Relaxed structures: Im-3m Na(111) on R-3 Pd20Te7(10-11)

4 cells of Na(111) on 2 of Pd20Te7(10-11), with [1-21] along [10-1-2]; the film is strained by +0.4% and −0.8% in the plane and +0.4% along its normal. The learned potential PET-MAD placed the film on the substrate, for up to three pairs of terminations. DFT then relaxed up to 6 Å on each side of the interface, with the rest of the substrate held and the rest of the film rigid, and the same atoms of each slab alone.

The interface (Na40Pd80Te28), relaxed in r2SCAN+rVV10:
148
Lattice="6.6132 7.7253 0 -9.0244 7.7253 0 0 0 40.32" pbc="T T F"
Te -1.062 1.29 7.449
Te -2.267 9.015 7.449
Pd -4.592 10.076 7.975
Pd 3.227 10.076 7.975
Te -3.641 4.972 8.235
Te 4.178 4.972 8.235
Pd 1.92 3.345 8.536
Pd -1.077 3.832 8.482
Pd -6.485 5.995 8.536
Pd 1.333 5.995 8.536
Pd -1.4 6.661 8.49
Pd 0.714 11.07 8.536
Pd -2.283 11.557 8.482
Pd -2.606 14.387 8.49
Te -6.458 8.522 9.012
Te 1.36 8.522 9.012
Pd -3.981 7.525 9.164
Pd 3.838 7.525 9.164
Pd 0.058 1.538 9.85
Pd -1.148 9.264 9.85
Pd -2.532 2.265 10.54
Te 0.439 4.336 10.513
Pd -3.737 9.991 10.54
Te -0.767 12.061 10.513
Pd -4.874 5.197 10.74
Pd 2.945 5.197 10.74
Pd -2.14 5.226 10.792
Pd -3.346 12.952 10.792
Pd -7.69 6.955 10.939
Pd 0.129 6.955 10.939
Pd -6.671 10.098 11.229
Pd 1.148 10.098 11.229
Te -2.494 7.765 11.697
Te 5.325 7.765 11.697
Pd -5.164 7.854 11.765
Pd 2.655 7.854 11.765
Pd -0.776 3.243 12.518
Te -3.547 3.574 12.509
Pd -1.981 10.969 12.518
Te -4.753 11.299 12.509
Pd 0.851 0.995 13.028
Pd -0.354 8.72 13.028
Pd -1.103 5.941 13.422
Pd -2.309 13.666 13.422
Pd 1.721 4.143 13.511
Pd -3.931 5.96 13.505
Pd 3.888 5.96 13.505
Pd 0.516 11.868 13.511
Te -6.439 6.838 13.802
Te 1.379 6.838 13.802
Pd -2.984 8.546 14.249
Pd 4.835 8.546 14.249
Pd -5.709 9.533 14.219
Pd 2.11 9.533 14.219
Pd -2.292 3.661 14.827
Pd -3.498 11.386 14.827
Te 0.172 2.643 15.019
Te -1.034 10.368 15.019
Pd 0.231 5.191 15.829
Pd -7.939 7.998 15.832
Pd -0.12 7.998 15.832
Pd -0.974 12.916 15.829
Te -2.411 6.317 15.918
Te 5.408 6.317 15.918
Pd -4.702 4.636 16.003
Pd 3.117 4.636 16.003
Pd -5.054 7.443 16.006
Pd 2.765 7.443 16.006
Te -4.959 10.015 16.79
Te 2.832 10.013 16.852
Pd -2.553 8.961 17.013
Pd -1.339 1.245 17.073
Pd 0.906 3.053 17.556
Pd -0.321 10.797 17.614
Pd -3.045 11.784 17.639
Pd -1.887 4.059 17.668
Te 1.662 5.788 18.045
Te -6.166 5.784 18.052
Pd -0.89 6.641 18.187
Pd -6.524 8.499 18.223
Pd -2.046 14.355 18.238
Pd -3.687 6.587 18.329
Pd 4.172 6.616 18.328
Pd 1.234 8.456 18.252
Pd -5.67 11.529 18.828
Pd 2.096 11.58 18.937
Te -1.317 8.977 19.335
Te 0.026 1.29 19.365
Pd 3.622 9.219 19.413
Pd -4.101 9.26 19.396
Pd 0.195 4.573 19.801
Pd -0.79 12.346 20.016
Te -3.509 12.705 20.134
Te -2.38 4.853 20.261
Pd 0.592 10.002 20.643
Pd -7.265 7.367 20.667
Pd 1.805 2.538 20.76
Pd 2.74 5.691 20.752
Pd 0.247 7.177 20.782
Pd -2.724 7.344 20.912
Pd 5.13 7.463 21.014
Pd -5.018 5.664 21.174
Pd -1.103 2.596 21.288
Pd -2.203 10.425 21.337
Pd -4.831 11.073 21.637
Te 2.509 8.229 21.668
Te -5.099 8.387 21.732
Pd 2.89 10.877 21.713
Na 0.679 4.646 22.538
Na -1.768 13.299 22.52
Na 0.584 0.948 22.897
Na -1.153 8.4 22.948
Na 0.415 11.286 23.067
Na 4.007 5.857 23.347
Na -2.642 5.292 23.355
Na 4.421 9.488 23.91
Na -6.101 10.284 24.08
Na -3.082 10.828 24.094
Na -5.576 6.573 24.242
Na 1.243 7.554 24.59
Na -2.319 14.22 25.945
Na 2.139 10.663 26.007
Na 0.869 4.309 26.072
Na -3.075 8.108 26.077
Na -1.107 10.926 27.077
Na -2.178 5.094 27.232
Na 3.412 6.983 27.186
Na -6.615 8.879 27.236
Na -1.003 1.871 28.205
Na -5.515 5.734 28.205
Na 0.048 7.665 28.205
Na -4.464 11.528 28.205
Na 1.208 4.451 29.46
Na -3.304 8.314 29.46
Na 2.259 10.245 29.46
Na -2.253 14.108 29.46
Na -2.143 5.101 30.758
Na 3.42 7.032 30.758
Na -6.655 8.964 30.758
Na -1.093 10.895 30.758
Na -0.978 1.893 31.742
Na -5.491 5.756 31.742
Na 0.072 7.687 31.742
Na -4.44 11.55 31.742
Na 1.241 4.476 32.946
Na -3.271 8.338 32.946
Na 2.291 10.27 32.946
Na -2.221 14.132 32.946

The strained slab of Im-3m Na(111) alone (Na40), relaxed in r2SCAN+rVV10:
40
Lattice="6.6132 7.7253 0 -9.0244 7.7253 0 0 0 24" pbc="T T F"
Na 1.177 4.377 6.712
Na -3.343 8.263 6.718
Na 2.227 10.166 6.713
Na -2.295 14.055 6.706
Na -2.186 5.043 7.981
Na 3.375 6.964 8.002
Na -6.697 8.902 8.006
Na -1.128 10.843 7.993
Na -1.029 1.828 8.891
Na -5.534 5.692 8.892
Na 0.023 7.621 8.892
Na -4.482 11.485 8.898
Na 1.189 4.411 10.227
Na -3.327 8.271 10.228
Na 2.234 10.2 10.228
Na -2.275 14.066 10.228
Na -2.166 5.057 11.518
Na 3.397 6.989 11.522
Na -6.677 8.92 11.529
Na -1.113 10.85 11.522
Na -1.004 1.847 12.554
Na -5.516 5.71 12.554
Na 0.046 7.641 12.554
Na -4.466 11.503 12.554
Na 1.207 4.427 13.808
Na -3.305 8.29 13.808
Na 2.258 10.221 13.808
Na -2.255 14.084 13.808
Na -2.144 5.077 15.106
Na 3.418 7.008 15.106
Na -6.657 8.939 15.106
Na -1.094 10.871 15.106
Na -0.979 1.869 16.09
Na -5.492 5.732 16.09
Na 0.071 7.663 16.09
Na -4.441 11.526 16.09
Na 1.24 4.451 17.294
Na -3.273 8.314 17.294
Na 2.29 10.245 17.294
Na -2.222 14.108 17.294

The interface (Na40Pd80Te28), relaxed in r2SCAN+rVV10:
148
Lattice="6.6132 7.7253 0 -9.0244 7.7253 0 0 0 40.32" pbc="T T F"
Te -6.16 8.437 7.301
Te 1.659 8.437 7.301
Pd -3.806 7.274 7.603
Pd 4.013 7.274 7.603
Pd -0.083 1.549 8.079
Te 0.242 4.241 8.103
Pd -1.289 9.274 8.079
Te -0.963 11.966 8.103
Pd -3.963 10.063 8.252
Pd 3.856 10.063 8.252
Pd -2.22 5.188 8.772
Pd -7.678 6.879 8.829
Pd 0.14 6.879 8.829
Pd -3.426 12.913 8.772
Pd -5.251 5.375 8.997
Pd 2.568 5.375 8.997
Pd -6.777 10.326 9.006
Pd 1.042 10.326 9.006
Te -2.417 7.658 9.695
Te 5.401 7.658 9.695
Pd -5.192 8.094 9.899
Pd 2.626 8.094 9.899
Pd -0.806 3.292 10.328
Pd -2.011 11.018 10.328
Te -3.6 3.609 10.374
Te -4.806 11.334 10.374
Pd -8.075 8.815 10.922
Pd -0.256 8.815 10.922
Pd 1.676 4.155 11.418
Pd -1.083 5.976 11.383
Pd 0.471 11.88 11.418
Pd -2.289 13.701 11.383
Pd -3.919 5.994 11.538
Pd 3.9 5.994 11.538
Te -6.452 6.831 11.762
Te 1.367 6.831 11.762
Pd -2.958 8.594 12.119
Pd 4.861 8.594 12.119
Pd -5.697 9.619 12.222
Pd 2.122 9.619 12.222
Pd -2.292 3.661 12.756
Pd -3.498 11.386 12.756
Te 0.172 2.643 12.948
Te -1.034 10.368 12.948
Pd 0.231 5.191 13.758
Te -2.411 6.317 13.847
Te 5.408 6.317 13.847
Pd -7.939 7.998 13.761
Pd -0.12 7.998 13.761
Pd -0.974 12.916 13.758
Pd -4.702 4.636 13.932
Pd 3.117 4.636 13.932
Pd -5.054 7.443 13.935
Pd 2.765 7.443 13.935
Te -4.994 9.991 14.745
Te 2.825 9.991 14.745
Pd -1.324 1.248 14.937
Pd -2.53 8.973 14.937
Pd 0.887 3.101 15.545
Pd -1.838 4.088 15.515
Pd -0.319 10.826 15.545
Pd -3.044 11.813 15.515
Te -6.202 5.795 15.963
Te 1.617 5.795 15.963
Pd -3.719 6.693 16.343
Pd -0.891 6.674 16.259
Pd 4.1 6.693 16.343
Pd -6.544 8.491 16.253
Pd 1.275 8.491 16.253
Pd -2.097 14.4 16.259
Pd -4.44 3.902 16.698
Pd -5.716 11.517 16.806
Te 0.037 1.403 17.291
Te -1.295 9.125 17.348
Pd -3.996 9.366 17.312
Pd 3.762 9.365 17.286
Pd 0.291 4.665 17.916
Pd -0.932 12.231 17.9
Te -3.57 12.671 18.003
Te -2.388 4.856 18.107
Pd 0.817 10.161 18.481
Pd -7.532 7.295 18.639
Pd 2.73 5.704 18.743
Pd -5.058 5.763 18.693
Pd 0.204 7.374 18.809
Pd 1.84 2.579 18.926
Pd -2.733 7.424 18.94
Pd 5.251 7.449 18.882
Pd -1.05 2.68 19.257
Te 2.663 8.283 19.399
Te -5.276 8.417 19.416
Pd -4.433 10.911 19.714
Pd -3.542 3.217 19.98
Pd -1.769 9.966 20.015
Pd -2.101 12.851 20.307
Pd -1.199 5.489 20.368
Te 0.492 11.902 20.518
Pd 0.474 0.974 20.749
Pd 4.32 5.844 20.995
Te 2.277 4.134 21.097
Pd -6.519 6.773 21.14
Pd -3.859 5.65 21.24
Pd 0.954 9.327 21.195
Pd 1.334 6.548 21.299
Pd 4.326 8.648 21.381
Pd -3.725 8.396 21.491
Te -1.145 7.803 21.677
Na -0.602 3.249 21.93
Na -3.842 11.261 22.412
Te -2.596 14.573 22.351
Na -6.447 9.197 22.683
Na 2.814 10.809 22.853
Na -0.903 10.875 22.979
Na -1.942 5.561 23.529
Na 3.455 6.546 23.489
Na -5.372 6.302 23.605
Na 0.999 8.338 23.983
Na -3.002 8.457 24.421
Na 1.326 4.217 24.493
Na -1.083 1.226 24.776
Na -2.199 13.282 25.093
Na -4.723 10.834 26.112
Na 1.202 12.055 26.191
Na -0.231 6.649 26.444
Na -6.768 7.993 27.017
Na -2.139 3.877 27.076
Na 3.377 6.311 27.178
Na -1.288 9.979 27.202
Na 1.096 3.46 28.333
Na -3.416 7.322 28.333
Na 2.147 9.254 28.333
Na -2.365 13.116 28.333
Na -0.061 6.671 29.587
Na 5.501 8.602 29.587
Na -4.574 10.534 29.587
Na 0.989 12.465 29.587
Na -2.271 4.088 30.885
Na 3.292 6.019 30.885
Na -6.783 7.951 30.885
Na -1.22 9.882 30.885
Na 1.078 3.432 31.869
Na -3.434 7.295 31.869
Na 2.129 9.226 31.869
Na -2.383 13.089 31.869
Na -0.08 6.635 33.074
Na 5.482 8.566 33.074
Na -4.593 10.498 33.074
Na 0.97 12.429 33.074

The interface (Na40Pd80Te28), relaxed in r2SCAN+rVV10:
148
Lattice="6.6132 7.7253 0 -9.0244 7.7253 0 0 0 40.32" pbc="T T F"
Te 0.409 4.184 7.332
Te -0.797 11.909 7.332
Pd 0.123 1.45 7.643
Pd -1.083 9.175 7.643
Pd -2.521 2.29 7.814
Pd -3.726 10.015 7.814
Pd -2.087 5.143 8.033
Pd -3.293 12.869 8.033
Pd -5.048 5.475 8.222
Pd 2.771 5.475 8.222
Pd -6.607 10.415 8.25
Pd 1.212 10.415 8.25
Pd -7.611 6.711 8.28
Pd 0.208 6.711 8.28
Te -2.851 7.562 8.565
Te 4.968 7.562 8.565
Pd -5.365 8.13 9.022
Pd 2.454 8.13 9.022
Pd -0.649 3.391 9.643
Pd -1.855 11.116 9.643
Te -3.538 3.703 9.673
Te -4.744 11.428 9.673
Pd -7.941 8.865 10.14
Pd -0.122 8.865 10.14
Pd 1.773 4.18 10.714
Pd -1.219 6.152 10.651
Pd 0.568 11.905 10.714
Pd -2.425 13.877 10.651
Pd -3.975 6.104 10.808
Pd 3.844 6.104 10.808
Te -6.514 6.824 10.959
Te 1.305 6.824 10.959
Pd -2.847 8.644 11.076
Pd 4.972 8.644 11.076
Pd -5.559 9.617 11.421
Pd 2.259 9.617 11.421
Pd -2.228 3.719 11.983
Pd -3.433 11.444 11.983
Te 0.191 2.623 12.155
Te -1.015 10.349 12.155
Pd 0.231 5.191 12.971
Pd -7.939 7.998 12.974
Pd -0.12 7.998 12.974
Pd -0.974 12.916 12.971
Pd -4.702 4.636 13.145
Pd 3.117 4.636 13.145
Te -2.411 6.317 13.06
Te 5.408 6.317 13.06
Pd -5.054 7.443 13.148
Pd 2.765 7.443 13.148
Te -4.994 9.991 13.958
Te 2.825 9.991 13.958
Pd -1.324 1.248 14.151
Pd -2.53 8.973 14.151
Pd -1.838 4.088 14.728
Pd -3.044 11.813 14.728
Pd 0.887 3.101 14.758
Pd -0.319 10.826 14.758
Te -6.202 5.795 15.176
Te 1.617 5.795 15.176
Pd -0.891 6.674 15.472
Pd -6.544 8.491 15.466
Pd 1.275 8.491 15.466
Pd -2.097 14.4 15.472
Pd -3.719 6.693 15.556
Pd 4.1 6.693 15.556
Pd -4.468 3.914 15.949
Pd 3.351 3.914 15.949
Te -0.093 1.376 16.523
Te -1.274 9.05 16.467
Pd 3.753 9.347 16.485
Pd -3.995 9.441 16.547
Pd -0.915 12.374 17.132
Pd 0.363 4.694 17.232
Te -3.606 12.732 17.218
Te -2.381 4.871 17.293
Pd 1.972 2.467 17.734
Pd 0.791 10.152 17.671
Pd -5.02 5.713 18.05
Pd -7.719 7.381 18.08
Pd 0.121 7.364 18.094
Pd 2.911 5.668 18.152
Pd -2.683 7.349 18.168
Pd 5.105 7.514 18.414
Pd -1.276 2.711 18.482
Te -5.247 8.307 18.533
Te 2.515 8.303 18.523
Pd -2.029 10.236 18.594
Pd -4.667 11.07 19.096
Pd -3.837 3.496 19.34
Te 0.1 11.832 19.632
Pd -2.384 12.887 19.595
Pd -0.997 5.356 19.7
Te 1.411 4.173 19.785
Pd -3.518 8.839 20.414
Pd 0.603 9.301 20.386
Pd -6.814 9.414 20.445
Pd -6.406 6.576 20.483
Pd 1.597 6.688 20.546
Pd -3.572 6.037 20.65
Te -8.896 7.708 20.676
Pd 3.717 8.939 20.674
Pd 4.332 6.121 20.878
Pd -0.426 2.583 21.078
Te -1.24 7.65 21.23
Pd -1.644 10.673 21.341
Te -2.692 3.657 21.843
Te -4.183 11.261 21.753
Na 0.061 5.168 22.528
Na -5.123 8.168 22.484
Na 1.026 12.026 22.474
Na -2.021 13.202 22.779
Na 1.72 8.566 22.903
Na 4.97 8.23 23.072
Na 1.407 2.23 23.307
Na -2.919 6.302 23.58
Na 3.294 5.426 23.678
Na -1.514 9.589 24.001
Na -1.979 3.274 24.886
Na -6.583 6.952 25.1
Na -4.573 10.047 25.739
Na 0.145 6.244 25.953
Na 1.187 11.544 26.024
Na 5.771 7.731 26.23
Na 1.216 2.876 27.046
Na -3.281 6.752 27.14
Na 2.456 8.546 27.063
Na -2.16 12.325 27.11
Na -2.078 3.477 28.293
Na 3.485 5.408 28.293
Na -6.59 7.34 28.293
Na -1.028 9.271 28.293
Na 0.133 6.057 29.548
Na 5.696 7.988 29.548
Na -4.379 9.92 29.548
Na 1.184 11.851 29.548
Na 1.294 2.844 30.846
Na -3.218 6.707 30.846
Na 2.344 8.638 30.846
Na -2.168 12.501 30.846
Na -2.054 3.499 31.83
Na 3.509 5.43 31.83
Na -6.566 7.362 31.83
Na -1.003 9.293 31.83
Na 0.166 6.081 33.034
Na 5.728 8.013 33.034
Na -4.347 9.944 33.034
Na 1.216 11.875 33.034
